Relaxed structures from a DFT study of the reaction Si-H + H2O → Si-OH + H2 of one molecule with one Si-H bond in hydrogenated amorphous silicon, with 10% H (modelled as H12Si108)

They can include metastable forms, forms that only their symmetry keeps from distorting, and reference structures, such as a clean host or a free molecule. Many lattices were held, and may come from another functional. Learned potentials proposed many of the starting structures, and made any amorphous part.

A cell of the film with the gas or its products, at a minimum along the reaction's path (14 H, 1 O and 108 Si atoms), relaxed in r2SCAN+rVV10:
123
Lattice="12.8895 0.1706 -0.2173 0.1676 13.565 -0.2378 -0.2162 -0.2357 13.3633" pbc="T T T"
H 12.02 3.497 -0.204
Si 12.42 2.066 -0.103
O 3.036 7.641 -0.074
Si 4.096 8.885 0.248
Si 11.543 10.637 0.235
Si 4.822 13.212 0.225
Si 6.267 6.151 0.431
Si 8.528 5.275 0.604
H 11.105 7.111 0.655
Si 9.624 7.332 0.701
Si 0.92 11.085 0.73
H 11.307 13.465 1.084
Si 3.221 3.355 1.246
Si 7.292 9.923 1.245
H 1.913 4.08 1.252
Si 8.599 13.302 1.259
Si 6.595 12.12 1.372
Si 5.813 8.17 1.616
Si 7.173 1.8 1.769
Si 4.853 4.939 1.846
Si 12.024 0.977 1.892
Si 2.782 9.994 1.883
Si 3.209 13.367 1.941
Si 0.981 12.851 2.214
Si 9.144 9.022 2.332
Si 8.232 3.765 2.381
Si 10.935 10.522 2.566
Si 3.421 1.846 3.048
H 10.982 6.568 2.99
Si 9.71 12.561 3.207
H 12.837 4.689 3.288
Si 3.599 6.157 3.346
Si 3.917 11.628 3.312
Si 2.552 8.19 3.442
Si 5.646 1.405 3.637
Si 6.476 4.724 3.572
Si 6.046 12.551 3.581
Si 10.741 1.022 3.806
Si 4.96 8.145 3.834
Si 9.407 2.86 4.18
Si 10.555 6.73 4.413
Si 8.669 8.133 4.442
Si 12.462 10.357 4.439
Si 0.713 12.264 4.512
Si 6.703 6.849 4.681
Si 8.013 11.986 4.762
Si 0.464 4.612 4.908
Si 2.78 4.702 5.078
Si 5.963 3.17 5.245
Si 2.767 2.295 5.264
Si 1.131 8.388 5.302
Si 2.88 12.001 5.34
Si 10.139 4.677 5.41
Si 12.198 0.675 5.514
Si 12.547 6.812 5.602
Si 7.95 2.163 5.879
Si 8.667 10.02 5.898
Si 0.539 2.532 6.019
Si 10.983 10.671 6.243
H 11.284 4.204 6.251
Si 7.612 0.019 6.69
Si 3.409 0.464 6.721
Si 6.795 6.28 6.934
Si 11.409 12.919 6.933
Si 3.368 10.391 6.967
Si 2.795 8.089 7.096
Si 5.342 4.468 7.198
Si 8.858 5.24 7.221
Si 3.297 5.634 7.163
Si 5.66 13.495 7.491
Si 8.402 3.107 7.925
Si 12.133 7.282 7.902
Si 12.162 9.629 7.966
Si 7.417 10.054 7.953
Si 5.317 11.23 8.097
Si 9.456 13.317 8.096
Si 1.33 10.678 8.242
Si 0.847 2.873 8.338
Si 6.697 7.908 8.644
Si 0.386 12.762 8.601
Si 1.958 0.827 8.682
Si 10.193 6.239 8.804
Si 6.338 3.314 8.995
Si 2.16 4.702 9.083
Si 9.803 1.857 9.25
Si 8.993 11.297 9.319
Si 2.598 7.98 9.504
Si 11.899 2.939 9.633
Si 5.552 1.18 9.721
Si 0.822 6.499 9.757
Si 11.152 10.436 9.941
Si 8.301 6.906 9.992
Si 4.887 7.605 10.145
Si 2.247 10.123 10.275
Si 4.395 10.986 10.268
Si 7.24 4.837 10.537
Si 12.364 12.464 10.488
Si 3.332 0.978 10.638
Si 10.91 4.897 10.616
H 12.579 2.165 10.725
Si 3.409 4.512 11.21
Si 9.016 1.738 11.416
Si 12.276 6.692 11.43
Si 8.121 11.83 11.413
Si 7.003 0.482 11.472
Si 5.368 5.761 11.507
Si 3.468 12.584 11.607
Si 11.046 8.838 11.727
Si 5.119 9.338 11.68
Si 8.993 4.056 11.889
Si 1.365 11.555 11.943
Si 10.851 0.379 12.014
Si 8.857 8.071 11.957
H 2.375 5.199 12.063
H 0.719 8.771 12.349
Si 7.31 9.784 12.299
Si 3.688 2.511 12.407
H 3.074 6.641 12.746
H 1.162 8.273 12.692
H 0.091 6.181 12.916
Si 9.885 12.295 12.936
Si 5.643 1.36 13.2
H 0.769 1.537 13.158

A cell of the film after the reaction, with the volatile product taken out (12 H, 1 O and 108 Si atoms), relaxed in r2SCAN+rVV10:
121
Lattice="12.8895 0.1706 -0.2173 0.1676 13.565 -0.2378 -0.2162 -0.2357 13.3633" pbc="T T T"
H 12.029 3.491 -0.191
Si 12.427 2.059 -0.095
Si 4.031 8.949 0.182
Si 11.553 10.633 0.247
Si 4.824 13.204 0.227
Si 6.256 6.131 0.42
Si 8.526 5.271 0.605
H 11.107 7.1 0.678
Si 9.627 7.327 0.705
Si 0.927 11.054 0.736
H 11.311 13.451 1.086
Si 7.247 9.892 1.236
Si 3.215 3.341 1.251
H 1.907 4.067 1.259
Si 8.596 13.291 1.262
Si 6.592 12.104 1.372
Si 5.728 8.143 1.561
Si 7.173 1.792 1.772
Si 4.849 4.921 1.844
Si 12.03 0.962 1.895
Si 2.799 10.01 1.903
Si 3.212 13.36 1.944
Si 0.987 12.834 2.209
Si 9.115 9.012 2.329
Si 8.232 3.758 2.38
Si 10.917 10.51 2.567
H 10.987 6.569 2.994
Si 3.421 1.837 3.054
Si 9.709 12.556 3.21
H 12.837 4.681 3.296
Si 3.594 6.145 3.34
Si 3.921 11.635 3.331
Si 2.556 8.185 3.437
Si 5.648 1.4 3.642
Si 6.475 4.717 3.57
Si 6.052 12.548 3.583
Si 10.744 1.016 3.806
Si 4.957 8.127 3.812
Si 9.41 2.856 4.178
Si 10.557 6.727 4.417
Si 8.668 8.126 4.445
Si 12.456 10.348 4.438
Si 0.711 12.254 4.509
Si 6.703 6.844 4.676
Si 8.016 11.984 4.769
Si 0.465 4.605 4.916
Si 2.781 4.695 5.08
Si 5.969 3.165 5.248
Si 2.768 2.29 5.269
Si 1.133 8.381 5.297
Si 10.141 4.673 5.41
Si 2.875 12.004 5.351
Si 12.201 0.667 5.515
Si 12.55 6.807 5.606
Si 7.958 2.161 5.881
Si 8.668 10.016 5.903
Si 0.54 2.525 6.026
H 11.288 4.196 6.247
Si 10.984 10.666 6.247
Si 7.619 0.019 6.696
Si 3.409 0.465 6.729
Si 6.803 6.279 6.935
Si 11.416 12.912 6.938
Si 3.37 10.388 6.968
Si 2.803 8.084 7.086
Si 5.352 4.465 7.202
Si 8.869 5.239 7.228
Si 3.306 5.628 7.162
Si 5.664 13.497 7.493
Si 8.41 3.105 7.928
Si 12.142 7.281 7.905
Si 12.169 9.627 7.968
Si 7.419 10.054 7.958
Si 5.319 11.231 8.094
Si 9.465 13.318 8.102
Si 1.337 10.674 8.249
Si 0.852 2.87 8.345
Si 6.707 7.906 8.648
Si 0.394 12.758 8.608
Si 1.962 0.824 8.69
Si 10.207 6.239 8.81
Si 6.347 3.311 9.001
Si 2.17 4.695 9.086
Si 9.814 1.86 9.257
Si 9.001 11.295 9.325
Si 2.615 7.968 9.492
Si 11.91 2.949 9.647
Si 5.554 1.177 9.728
Si 0.839 6.495 9.752
Si 11.162 10.435 9.943
Si 8.317 6.912 9.995
Si 4.899 7.604 10.149
Si 2.246 10.094 10.279
Si 4.392 10.984 10.26
Si 7.255 4.841 10.538
Si 12.372 12.456 10.494
Si 3.331 0.967 10.648
Si 10.935 4.917 10.636
H 12.589 2.169 10.735
Si 3.412 4.516 11.22
Si 9.025 1.74 11.421
Si 12.336 6.712 11.45
Si 8.133 11.832 11.419
Si 7.009 0.483 11.478
Si 5.373 5.753 11.502
Si 3.46 12.568 11.616
Si 11.104 8.849 11.739
Si 5.146 9.354 11.665
Si 9.007 4.06 11.894
Si 1.362 11.513 11.95
Si 10.859 0.376 12.019
Si 8.903 8.074 11.956
H 2.4 5.23 12.082
Si 7.336 9.779 12.298
Si 3.683 2.508 12.412
H 2.779 6.833 12.664
H 0.158 6.194 12.929
Si 9.894 12.295 12.943
O 2.59 7.691 13.076
Si 5.64 1.356 13.204
H 0.777 1.53 13.166

A cell of the film after the reaction, with the volatile product taken out (12 H, 1 O and 108 Si atoms), relaxed in r2SCAN+rVV10:
121
Lattice="12.8895 0.1706 -0.2173 0.1676 13.565 -0.2378 -0.2162 -0.2357 13.3633" pbc="T T T"
H 12.051 3.506 -0.24
Si 12.449 2.074 -0.146
H 2.465 7.342 0.11
Si 4.069 8.978 0.13
Si 11.572 10.651 0.196
Si 4.845 13.219 0.176
Si 6.274 6.15 0.366
Si 8.543 5.291 0.554
H 11.128 7.119 0.624
Si 9.647 7.345 0.653
Si 0.948 11.071 0.682
H 11.334 13.464 1.035
Si 3.241 3.352 1.194
H 1.934 4.081 1.205
Si 7.273 9.913 1.189
Si 8.616 13.31 1.211
Si 6.614 12.122 1.322
Si 5.756 8.162 1.511
Si 7.193 1.81 1.72
Si 12.052 0.976 1.843
Si 4.873 4.935 1.789
Si 2.826 10.036 1.85
Si 3.234 13.377 1.893
Si 1.01 12.848 2.159
Si 8.253 3.776 2.329
Si 9.14 9.031 2.279
Si 10.939 10.528 2.517
H 11.004 6.585 2.943
Si 3.441 1.854 3.003
H 12.855 4.698 3.242
Si 9.73 12.575 3.159
Si 3.619 6.161 3.286
Si 3.944 11.658 3.286
Si 2.582 8.21 3.389
Si 6.495 4.734 3.52
Si 6.076 12.568 3.533
Si 5.669 1.419 3.59
Si 10.766 1.034 3.754
Si 4.979 8.14 3.758
Si 9.431 2.874 4.126
Si 10.575 6.743 4.366
Si 8.688 8.146 4.394
Si 12.477 10.365 4.388
Si 0.733 12.27 4.459
Si 6.725 6.861 4.629
Si 8.039 12.002 4.72
Si 0.484 4.621 4.863
Si 2.799 4.712 5.026
Si 2.787 2.307 5.217
Si 5.99 3.182 5.198
Si 1.152 8.397 5.247
Si 2.896 12.024 5.305
Si 10.16 4.689 5.36
Si 12.221 0.683 5.463
Si 12.568 6.823 5.554
Si 7.98 2.178 5.83
Si 8.688 10.033 5.853
Si 0.56 2.541 5.974
H 11.308 4.214 6.196
Si 11.005 10.683 6.197
Si 7.639 0.037 6.646
Si 3.429 0.484 6.68
Si 6.822 6.295 6.887
Si 3.391 10.404 6.917
Si 11.435 12.93 6.887
Si 2.821 8.101 7.037
Si 3.325 5.642 7.111
Si 5.371 4.48 7.152
Si 8.889 5.255 7.179
Si 5.517 -0.051 7.681
Si 8.429 3.122 7.879
Si 12.164 7.296 7.855
Si 12.19 9.642 7.916
Si 7.438 10.069 7.909
Si 5.339 11.248 8.044
Si 9.485 13.335 8.052
Si 1.357 10.691 8.196
Si 0.872 2.889 8.292
Si 1.981 0.843 8.64
Si 6.721 7.921 8.6
Si 0.414 12.775 8.555
Si 10.225 6.258 8.762
Si 6.366 3.328 8.952
Si 2.195 4.706 9.038
Si 9.834 1.878 9.207
Si 9.02 11.311 9.273
Si 2.633 7.983 9.444
Si 11.93 2.965 9.595
Si 5.574 1.193 9.677
Si 0.863 6.509 9.698
Si 8.332 6.926 9.946
Si 11.181 10.453 9.89
Si 4.913 7.615 10.1
Si 2.265 10.11 10.226
Si 4.41 11.001 10.208
Si 12.391 12.474 10.441
Si 7.259 4.86 10.496
Si 3.351 0.981 10.597
Si 10.951 4.932 10.587
H 12.61 2.187 10.684
Si 3.409 4.537 11.185
Si 7.029 0.499 11.427
Si 9.044 1.759 11.372
Si 12.352 6.732 11.388
Si 8.154 11.849 11.368
Si 5.37 5.769 11.459
Si 5.17 9.369 11.607
Si 3.48 12.583 11.565
Si 11.119 8.869 11.686
Si 9.021 4.079 11.843
Si 8.92 8.09 11.905
Si 1.382 11.529 11.895
Si 10.879 0.394 11.967
H 2.389 5.227 12.035
Si 7.357 9.798 12.25
Si 3.708 2.524 12.353
H 0.172 6.219 12.876
O 2.747 7.663 12.857
Si 9.915 12.314 12.892
H 0.799 1.545 13.114
Si 5.66 1.372 13.151

A cell of the film with the gas or its products, at a minimum along the reaction's path (14 H, 1 O and 108 Si atoms), relaxed in r2SCAN+rVV10:
123
Lattice="13.0923 -0.1068 0.4186 -0.1023 13.1515 -0.1951 0.4196 -0.1973 13.6696" pbc="T T T"
H 2.576 1.504 0.068
H 3.57 3.25 0.316
Si 12.457 0.787 0.407
Si 9.262 2.639 0.406
Si 2.125 5.937 0.368
H 5.763 0.622 0.592
Si 12.331 4.653 0.601
Si 8.894 10.2 0.558
Si 4.555 8.429 0.65
Si 4.986 10.728 0.681
Si 9.443 12.43 0.992
O 6.607 0.625 1.096
Si 11.417 2.638 1.388
Si 3.641 4.31 1.368
Si 5.946 5.014 1.357
H 6.523 12.962 1.472
Si 0.211 6.274 1.716
Si 3.133 11.706 1.729
Si 11.713 12.295 1.739
Si 7.931 3.835 1.904
Si 6.898 10.536 1.868
Si 9.352 5.759 2.049
Si 7.866 7.513 1.973
Si 12.928 10.169 1.96
Si 9.732 8.926 2.313
Si 11.935 8.143 2.617
Si 4.361 7.888 2.932
Si 8.182 12.127 2.92
Si 1.48 10.747 3.133
Si 3.353 0.595 3.167
Si 6.171 6.474 3.176
Si 2.862 2.991 3.306
Si 11.719 2.52 3.727
Si 5.879 9.469 3.74
Si 0.815 5.948 3.993
Si 1.238 12.934 3.973
Si 12.154 0.189 4.053
Si 7.838 2.894 4.088
Si 9.34 10.475 4.084
Si 0.639 3.577 4.238
Si 10.063 5.962 4.365
Si 7.418 0.613 4.516
Si 2.784 7.306 4.569
Si 5.092 0.103 4.83
Si 12.019 7.243 4.805
Si 9.955 3.678 4.879
Si 1.633 9.302 4.999
Si 7.764 9.14 5.176
Si 4.953 10.988 5.292
Si 10.679 12.013 5.278
Si 3.875 3.286 5.416
Si 6.241 3.78 5.549
Si 6.407 6.073 5.464
Si 8.549 7.063 5.891
Si 2.011 12.775 6.157
Si 8.829 0.014 6.317
Si 4.351 6.81 6.416
Si 2.907 10.639 6.385
Si 3.926 1.179 6.534
Si 12.701 8.709 6.532
Si 6.468 10.13 6.841
Si 12.95 3.296 6.968
Si 10.591 3.507 7.108
Si 3.171 4.845 7.058
Si 11.672 10.828 7.057
Si 0.163 12.52 7.487
Si 9.02 1.882 7.72
Si 6.99 3.189 7.696
Si 7.954 11.638 7.714
Si 0.922 5.181 7.78
Si 5.488 8.299 7.996
Si 9.261 7.854 8.131
Si 9.707 10.213 8.273
Si 5.199 1.87 8.396
Si 13.051 7.213 8.405
Si 13.059 1.513 8.495
Si 2.499 10.137 8.693
H 4.559 6.173 8.823
Si 3.646 3.501 8.933
H 7.533 12.468 8.872
Si 10.322 4.658 9.161
Si 7.279 7.205 9.252
H 5.355 12.027 9.382
H 5.513 0.898 9.473
Si 1.673 2.391 9.488
Si 6.838 4.88 9.493
Si 10.956 6.865 9.49
Si 1.103 11.838 9.488
Si 1.389 8.229 9.615
Si 4.343 9.244 9.757
Si 9.204 1.533 10.002
Si 4.531 5.363 10.099
Si 0.779 4.456 10.153
Si 11.548 1.483 10.287
Si 5.672 11.002 10.41
H 3.726 0.285 10.507
Si 10.061 10.731 10.521
H 7.143 10.775 10.471
Si 8.61 3.822 10.568
Si 2.267 0.524 10.714
Si 11.656 3.703 10.845
Si 3.362 7.39 10.824
Si 12.337 11.011 11.117
Si 9.358 12.892 11.324
Si 7.376 7.855 11.606
H 6.304 8.892 11.77
Si 13.101 8.917 11.839
Si 11.159 7.522 11.912
Si 11.757 -0.039 12.138
Si 9.378 9.043 12.067
Si 9.954 4.081 12.449
Si 1.513 4.417 12.403
Si 4.845 11.698 12.442
H 2.147 3.066 12.488
H 7.312 1.329 12.715
H 5.224 0.01 12.875
Si 1.98 0.497 13.004
Si 3.073 7.787 13.113
Si 1.423 9.483 13.246
Si 2.634 11.498 13.205
Si 8.46 0.596 13.423
Si 10.938 5.803 13.618
Si 6.857 6.862 13.768

A cell of the film with the gas or its products, at a minimum along the reaction's path (14 H, 1 O and 108 Si atoms), relaxed in r2SCAN+rVV10:
123
Lattice="13.0923 -0.1068 0.4186 -0.1023 13.1515 -0.1951 0.4196 -0.1973 13.6696" pbc="T T T"
H 2.561 1.497 0.079
Si 6.445 7.035 0.124
H 3.547 3.238 0.359
Si 2.132 5.923 0.388
H 6.975 0.399 0.478
Si 9.246 2.575 0.454
Si 12.346 4.627 0.623
Si 8.891 10.084 0.594
Si 4.573 8.424 0.668
Si 5.007 10.724 0.688
Si 9.572 12.236 1.155
Si 11.421 2.619 1.41
Si 3.642 4.305 1.409
Si 5.95 4.99 1.375
Si 0.217 6.256 1.734
Si 3.16 11.693 1.743
Si 11.833 12.274 1.763
Si 7.921 3.794 1.928
Si 6.901 10.523 1.873
Si 7.873 7.461 2.011
Si 12.98 10.129 1.98
Si 9.359 5.708 2.068
Si 9.73 8.868 2.374
Si 11.947 8.122 2.639
Si 4.37 7.867 2.948
Si 8.134 12.101 2.947
Si 3.372 0.575 3.183
Si 6.166 6.439 3.204
Si 1.519 10.725 3.157
Si 2.875 2.965 3.334
Si 11.74 2.494 3.745
Si 5.901 9.438 3.749
Si 0.83 5.929 4.007
Si 1.27 12.909 4.004
Si 12.19 0.168 4.085
Si 7.848 2.877 4.117
Si 9.328 10.464 4.109
Si 0.657 3.561 4.25
Si 10.077 5.928 4.385
Si 7.419 0.602 4.534
Si 2.8 7.283 4.589
Si 5.101 0.079 4.847
Si 12.032 7.218 4.825
Si 9.974 3.645 4.905
Si 1.65 9.278 5.021
Si 7.772 9.11 5.203
Si 4.971 10.96 5.301
Si 10.693 11.984 5.289
Si 3.884 3.261 5.444
Si 6.415 6.047 5.491
Si 6.249 3.757 5.578
Si 8.561 7.033 5.909
Si 2.037 12.742 6.187
Si 8.842 -0.012 6.325
Si 4.36 6.787 6.441
Si 2.931 10.607 6.407
Si 3.944 1.152 6.557
Si 12.715 8.688 6.551
Si 6.476 10.105 6.864
Si 12.974 3.285 6.971
Si 10.609 3.47 7.135
Si 3.19 4.819 7.089
Si 11.685 10.809 7.075
Si 0.18 12.496 7.505
Si 9.024 1.849 7.736
Si 7.006 3.168 7.719
Si 7.966 11.616 7.726
Si 0.939 5.161 7.8
Si 5.498 8.276 8.02
Si 9.275 7.835 8.148
Si 9.72 10.194 8.293
Si 5.218 1.845 8.416
Si 13.068 7.192 8.423
Si 13.114 1.503 8.477
Si 2.516 10.107 8.714
H 4.563 6.158 8.848
H 7.547 12.452 8.881
Si 3.675 3.479 8.967
Si 10.328 4.636 9.181
Si 7.295 7.18 9.265
H 5.369 11.984 9.387
H 5.534 0.854 9.476
Si 1.7 2.374 9.505
Si 6.852 4.859 9.514
Si 10.97 6.839 9.5
Si 1.115 11.806 9.505
Si 1.402 8.203 9.638
Si 4.356 9.216 9.785
Si 9.247 1.518 10.019
Si 4.557 5.341 10.121
Si 11.588 1.491 10.242
Si 0.799 4.434 10.174
Si 5.683 10.974 10.433
H 3.74 0.256 10.521
H 7.155 10.742 10.479
Si 10.062 10.698 10.548
Si 8.613 3.796 10.588
Si 2.279 0.499 10.724
Si 3.378 7.359 10.845
Si 11.674 3.689 10.857
Si 12.343 10.982 11.132
Si 9.349 12.862 11.336
Si 7.386 7.818 11.624
H 5.785 1.617 11.736
H 6.324 8.865 11.792
Si 11.174 7.473 11.926
Si 13.111 8.89 11.867
O 5.957 2.537 11.986
Si 11.776 -0.029 12.073
Si 9.394 8.993 12.082
Si 1.531 4.396 12.425
H 2.175 3.05 12.501
Si 9.962 3.996 12.468
Si 4.881 11.708 12.462
H 5.397 2.686 12.765
H 5.296 -0.005 12.931
Si 1.98 0.475 13.01
Si 3.098 7.764 13.129
Si 2.662 11.489 13.219
Si 1.458 9.463 13.257
Si 10.935 5.737 13.629
Si 8.811 0.269 13.663
Si 12.864 0.581 14.052

A cell of the film with the gas or its products, at a minimum along the reaction's path (14 H, 1 O and 108 Si atoms), relaxed in r2SCAN+rVV10:
123
Lattice="13.0923 -0.1068 0.4186 -0.1023 13.1515 -0.1951 0.4196 -0.1973 13.6696" pbc="T T T"
H 2.56 1.485 0.096
Si 6.441 7.031 0.138
Si 12.452 0.775 0.415
H 3.552 3.217 0.363
Si 2.146 5.917 0.407
Si 9.311 2.614 0.467
H 6.256 -0.018 0.596
O 6.872 0.731 0.645
Si 12.36 4.651 0.635
Si 8.894 10.089 0.602
Si 4.566 8.417 0.679
Si 4.995 10.719 0.688
Si 9.589 12.24 1.152
Si 11.466 2.638 1.435
Si 3.649 4.28 1.405
Si 5.951 4.978 1.383
Si 0.232 6.266 1.754
Si 3.155 11.694 1.752
Si 11.837 12.269 1.795
Si 7.93 3.792 1.93
Si 6.895 10.517 1.878
Si 7.867 7.471 2.023
Si 12.98 10.127 2.008
Si 9.353 5.716 2.084
Si 9.732 8.869 2.382
Si 11.948 8.122 2.663
Si 8.133 12.106 2.938
Si 4.367 7.86 2.96
Si 3.368 0.575 3.195
Si 6.166 6.433 3.21
Si 1.525 10.722 3.176
Si 2.878 2.966 3.346
Si 11.749 2.498 3.77
Si 5.89 9.439 3.758
Si 0.83 5.926 4.028
Si 1.27 12.906 4.021
Si 12.191 0.169 4.11
Si 7.849 2.871 4.117
Si 9.324 10.47 4.108
Si 0.663 3.558 4.279
Si 10.075 5.929 4.4
Si 7.417 0.597 4.536
Si 2.797 7.282 4.605
Si 12.03 7.214 4.845
Si 5.099 0.075 4.856
Si 9.97 3.644 4.913
Si 1.649 9.277 5.042
Si 7.767 9.115 5.205
Si 4.961 10.958 5.315
Si 10.684 11.985 5.303
Si 3.889 3.258 5.454
Si 6.415 6.046 5.497
Si 6.255 3.755 5.584
Si 8.557 7.039 5.919
Si 2.033 12.746 6.205
Si 8.832 -0.011 6.335
Si 4.361 6.781 6.449
Si 2.922 10.61 6.43
Si 3.945 1.15 6.569
Si 12.71 8.689 6.566
Si 6.471 10.102 6.87
Si 12.966 3.282 6.999
Si 10.6 3.466 7.144
Si 3.186 4.817 7.095
Si 11.676 10.808 7.088
Si 0.171 12.497 7.517
Si 7.003 3.164 7.729
Si 7.956 11.615 7.736
Si 9.02 1.845 7.753
Si 0.936 5.162 7.815
Si 5.49 8.272 8.024
Si 9.265 7.838 8.163
Si 9.711 10.198 8.312
Si 5.217 1.84 8.431
Si 13.061 7.193 8.438
Si 13.091 1.497 8.511
Si 2.497 10.114 8.736
H 4.578 6.14 8.857
H 7.533 12.448 8.89
Si 3.666 3.473 8.969
Si 10.334 4.636 9.186
Si 7.284 7.185 9.283
H 5.356 11.977 9.385
H 5.533 0.869 9.508
Si 1.691 2.371 9.52
Si 6.854 4.859 9.522
Si 10.961 6.842 9.513
Si 1.093 11.814 9.526
Si 1.386 8.207 9.657
Si 4.344 9.207 9.785
Si 9.233 1.515 10.04
Si 4.546 5.336 10.136
Si 0.805 4.439 10.186
Si 11.57 1.484 10.288
Si 5.671 10.962 10.426
H 3.731 0.245 10.52
H 7.143 10.734 10.483
Si 8.627 3.801 10.598
Si 10.041 10.713 10.568
Si 2.276 0.496 10.738
Si 11.68 3.693 10.865
Si 3.366 7.358 10.854
Si 12.318 10.998 11.16
Si 9.289 12.868 11.373
Si 7.374 7.822 11.641
H 6.31 8.866 11.807
H 5.894 2.677 11.873
Si 11.163 7.482 11.938
Si 13.093 8.9 11.882
Si 11.73 -0.028 12.136
Si 9.382 8.998 12.092
Si 1.538 4.403 12.436
Si 4.841 11.685 12.444
H 6.054 2.28 12.488
H 2.161 3.047 12.516
Si 9.982 4.027 12.477
H 5.217 -0.016 12.868
Si 1.98 0.466 13.023
Si 3.09 7.761 13.14
Si 2.641 11.471 13.232
Si 1.439 9.452 13.276
Si 8.829 0.335 13.714
Si 10.941 5.761 13.652

A cell of the film after the reaction, with the volatile product taken out (12 H, 1 O and 108 Si atoms), relaxed in r2SCAN+rVV10:
121
Lattice="13.0923 -0.1068 0.4186 -0.1023 13.1515 -0.1951 0.4196 -0.1973 13.6696" pbc="T T T"
H 2.561 1.483 0.094
Si 6.442 7.032 0.141
H 3.57 3.219 0.35
H 6.184 0.113 0.414
Si 12.454 0.774 0.418
Si 2.15 5.913 0.407
Si 9.321 2.615 0.472
Si 12.36 4.654 0.638
Si 8.895 10.087 0.605
O 6.877 0.748 0.654
Si 4.566 8.419 0.68
Si 5 10.722 0.691
Si 9.588 12.24 1.151
Si 11.474 2.639 1.44
Si 3.656 4.277 1.401
Si 5.956 4.978 1.386
Si 0.237 6.266 1.756
Si 3.158 11.693 1.754
Si 11.836 12.268 1.797
Si 7.936 3.792 1.933
Si 6.897 10.518 1.881
Si 7.868 7.472 2.026
Si 12.982 10.128 2.008
Si 9.354 5.718 2.089
Si 9.735 8.869 2.385
Si 11.951 8.121 2.664
Si 8.133 12.106 2.938
Si 4.368 7.859 2.961
Si 3.369 0.573 3.196
Si 6.167 6.433 3.212
Si 1.526 10.721 3.178
Si 2.881 2.964 3.342
Si 11.752 2.497 3.774
Si 5.892 9.437 3.76
Si 0.832 5.925 4.03
Si 1.271 12.906 4.023
Si 12.191 0.167 4.112
Si 7.85 2.871 4.12
Si 9.324 10.471 4.11
Si 0.665 3.557 4.281
Si 10.076 5.929 4.404
Si 7.418 0.597 4.538
Si 2.798 7.281 4.606
Si 12.032 7.213 4.846
Si 5.1 0.073 4.856
Si 9.971 3.643 4.916
Si 1.649 9.276 5.044
Si 7.769 9.114 5.207
Si 4.961 10.956 5.316
Si 10.684 11.984 5.306
Si 3.891 3.256 5.453
Si 6.416 6.045 5.499
Si 6.256 3.754 5.587
Si 8.558 7.039 5.922
Si 2.033 12.744 6.207
Si 8.832 -0.012 6.337
Si 4.361 6.78 6.449
Si 2.923 10.609 6.431
Si 3.946 1.148 6.569
Si 12.71 8.687 6.568
Si 6.472 10.1 6.872
Si 12.966 3.28 7.001
Si 10.599 3.465 7.148
Si 3.185 4.816 7.092
Si 11.675 10.806 7.09
Si 0.17 12.495 7.518
Si 7.003 3.162 7.733
Si 7.956 11.614 7.738
Si 9.019 1.843 7.756
Si 0.937 5.161 7.816
Si 5.491 8.269 8.025
Si 9.264 7.837 8.166
Si 9.71 10.198 8.316
Si 5.216 1.839 8.431
Si 13.059 7.19 8.44
Si 13.089 1.495 8.512
Si 2.495 10.111 8.737
H 4.577 6.138 8.855
H 7.532 12.448 8.893
Si 3.664 3.471 8.965
Si 10.332 4.633 9.193
Si 7.283 7.181 9.286
H 5.355 11.973 9.384
H 5.529 0.871 9.513
Si 1.692 2.368 9.519
Si 6.85 4.854 9.529
Si 10.959 6.84 9.516
Si 1.09 11.811 9.527
Si 1.384 8.206 9.658
Si 4.341 9.204 9.785
Si 9.233 1.513 10.043
Si 4.542 5.333 10.134
Si 0.806 4.436 10.187
Si 11.57 1.483 10.291
Si 5.671 10.956 10.422
H 3.728 0.238 10.517
H 7.143 10.729 10.479
Si 8.624 3.797 10.607
Si 10.039 10.712 10.573
Si 2.274 0.493 10.736
Si 11.682 3.692 10.868
Si 3.364 7.355 10.855
Si 12.316 10.997 11.163
Si 9.289 12.869 11.378
Si 7.373 7.82 11.644
H 6.31 8.865 11.808
Si 11.163 7.482 11.94
Si 13.093 8.899 11.884
Si 11.731 -0.029 12.14
Si 9.381 8.996 12.095
Si 1.535 4.401 12.438
Si 4.843 11.676 12.441
H 2.151 3.042 12.522
Si 9.986 4.028 12.481
H 5.221 -0.018 12.853
Si 1.981 0.465 13.022
Si 3.091 7.758 13.141
Si 2.643 11.471 13.234
Si 1.441 9.45 13.277
Si 8.828 0.342 13.718
Si 10.941 5.764 13.656
